Relaxed structures: CdS0.75Te0.25/In0.5Al0.1875Ga0.3125As on Cd0.25Mg0.75Se(110)

Each layer is strained to the substrate's lattice, and an alloy is one quasirandom cell.

Bulk CdS0.75Te0.25, strained in its (110) plane (16 Cd, 12 S and 4 Te atoms), relaxed in r2SCAN+rVV10:
32
Lattice="8.4556 0 0 0 11.958 0 0 0 8.5914" pbc="T T T"
Cd 0.014 0.016 1.087
S 2.091 4.422 1.148
S 6.36 4.435 1.171
Cd 0.003 5.887 1.242
Cd 4.219 5.855 1.223
S 2.074 10.493 1.167
S 6.382 10.49 1.166
Cd 4.22 11.818 1.23
Cd 6.342 2.764 3.09
S 0.034 1.43 3.197
S 4.185 1.445 3.193
Cd 2.101 2.917 3.216
S 0.02 7.525 3.18
S 4.206 7.517 3.183
Cd 6.353 8.937 3.223
Cd 2.102 8.975 3.209
Cd 0.147 6.038 5.205
Cd 4.074 6.004 5.221
Cd 4.232 11.869 5.203
S 2.09 4.41 5.296
Te 6.358 4.422 5.309
S 2.076 10.509 5.272
S 6.381 10.504 5.269
Cd 8.454 0.06 5.351
S 0.045 1.43 7.538
Te 4.197 1.432 7.535
Cd 1.979 3.128 7.52
Cd 2.116 9.317 7.517
Cd 6.342 9.28 7.506
Te 0.02 7.505 7.554
Te 4.21 7.505 7.554
Cd 6.495 2.989 7.685

Bulk In0.5Al0.1875Ga0.3125As, strained in its (110) plane (3 Al, 16 As, 5 Ga and 8 In atoms), relaxed in r2SCAN+rVV10:
32
Lattice="8.4556 0 0 0 11.958 0 0 0 8.2081" pbc="T T T"
As 6.228 4.498 0.924
As 2.11 10.36 0.921
As 2.223 4.609 1.029
Ga 4.258 6.013 0.991
In 8.423 6.012 0.993
As 6.343 10.243 1.028
In 4.264 11.88 0.989
In 8.417 11.891 0.984
As 0.003 1.507 3.074
In 2.154 3.026 3.118
In 6.305 3.023 3.116
As 4.337 7.384 3.075
In 2.148 8.897 3.111
Al 6.309 8.898 3.114
As 4.229 1.387 3.181
As 8.348 7.489 3.18
As 2.111 4.717 5.133
As 6.232 10.36 5.133
As 6.34 4.608 5.236
Ga 4.255 6.024 5.16
Ga 8.424 6.039 5.165
As 2.217 10.474 5.231
Ga 4.261 11.896 5.169
In 8.418 11.897 5.168
As 4.34 1.508 7.079
In 2.15 3.029 7.147
Al 6.307 3.037 7.147
As 0.002 7.594 7.081
Ga 2.151 8.919 7.143
As 8.344 1.629 7.181
As 4.234 7.489 7.179
Al 6.315 8.909 7.15

A superlattice of the two layers (6 Al, 32 As, 32 Cd, 10 Ga, 16 In, 24 S and 8 Te atoms), relaxed in r2SCAN:
128
Lattice="8.4556 0 0 0 11.958 0 0 0 33.599" pbc="T T T"
Cd 4.222 11.813 0.892
S 6.323 4.363 0.98
Cd 0.006 5.929 0.958
Cd 4.212 5.953 0.996
S 2.118 10.297 0.962
S 6.339 10.263 0.973
Cd 0.009 11.814 0.983
S 2.12 4.432 1.185
Cd 6.35 2.613 2.895
S 4.188 1.272 3.016
S 0.04 1.261 3.128
Cd 2.109 2.769 3.149
S 0.024 7.408 3.063
S 4.206 7.41 3.124
Cd 2.107 8.866 3.111
Cd 6.351 8.799 3.155
Te 6.363 4.265 5.129
Cd 0.145 5.898 5.073
Cd 4.082 5.852 5.127
Cd 4.235 11.757 5.071
S 2.089 4.272 5.216
S 2.079 10.394 5.165
S 6.382 10.387 5.167
Cd 8.454 11.903 5.302
Te 4.201 1.3 7.418
Cd 1.986 2.998 7.438
Te 0.018 7.363 7.427
Cd 6.339 9.139 7.396
Cd 2.124 9.165 7.393
S 0.041 1.313 7.473
Cd 6.488 2.875 7.541
Te 4.217 7.354 7.463
S 2.094 4.304 9.642
S 6.361 4.306 9.633
S 6.379 10.348 9.649
S 2.081 10.351 9.632
Cd 0.015 11.828 9.595
Cd 4.225 5.735 9.748
Cd 0.001 5.766 9.721
Cd 4.222 11.689 9.71
Cd 6.347 2.63 11.548
S 0.033 1.287 11.703
S 4.192 1.305 11.683
Cd 2.103 2.769 11.684
S 0.02 7.393 11.672
S 4.21 7.379 11.724
Cd 2.107 8.84 11.681
Cd 6.353 8.809 11.718
Cd 0.143 5.873 13.68
S 2.083 10.386 13.732
Cd 4.236 11.741 13.71
S 2.095 4.268 13.751
Te 6.363 4.263 13.782
Cd 4.086 5.839 13.758
S 6.377 10.374 13.765
Cd 8.453 11.884 13.87
S 0.038 1.363 16.044
Te 4.204 1.353 16.031
Cd 1.993 3.106 16.05
Te 0.018 7.442 15.979
Cd 2.149 9.239 16
Cd 6.315 9.213 16.041
Te 4.218 7.362 16.106
Cd 6.486 2.957 16.247
As 2.194 4.608 18.198
As 2.091 10.506 18.249
In 8.447 0.067 18.271
As 6.255 4.574 18.272
Ga 4.238 5.968 18.383
In 8.44 6.021 18.418
As 6.367 10.43 18.351
In 4.239 11.921 18.475
As 8.448 1.668 20.327
As 4.328 7.498 20.348
In 2.144 3.162 20.378
In 2.137 9.01 20.391
Al 6.311 9.026 20.377
As 4.226 1.557 20.535
In 6.305 3.169 20.469
As 8.345 7.62 20.49
In 8.414 0.05 22.402
As 2.11 4.848 22.406
As 6.223 10.472 22.416
Ga 4.257 0.059 22.48
Ga 4.251 6.163 22.453
Ga 8.425 6.171 22.476
As 2.216 10.59 22.516
As 6.337 4.754 22.571
As 4.339 1.634 24.379
As 8.34 1.744 24.427
In 2.144 3.151 24.424
As 0 7.727 24.383
Al 6.314 9.04 24.444
Ga 2.145 9.053 24.443
Al 6.306 3.16 24.456
As 4.23 7.626 24.464
As 6.226 4.619 26.439
As 2.107 10.493 26.43
In 4.26 0.052 26.49
In 8.416 0.071 26.463
As 2.22 4.728 26.526
Ga 4.255 6.136 26.47
In 8.421 6.13 26.49
As 6.342 10.377 26.525
As 4.334 7.511 28.54
As 0.005 1.647 28.555
In 2.154 3.168 28.642
In 6.304 3.152 28.637
In 2.145 9.028 28.622
Al 6.309 9.024 28.606
As 4.224 1.521 28.668
As 8.348 7.614 28.666
Ga 4.261 6.166 30.624
As 6.239 10.495 30.623
Ga 4.268 0.082 30.655
In 8.412 0.085 30.652
As 2.111 4.851 30.682
Ga 8.418 6.182 30.659
As 2.209 10.62 30.741
As 6.342 4.737 30.761
As 4.356 1.623 32.573
In 2.13 3.061 32.621
Al 6.333 3.126 32.645
As 4.241 7.642 32.594
As 8.445 7.68 32.6
Ga 2.134 8.989 32.588
Al 6.325 9.024 32.623
As 8.336 1.693 32.721
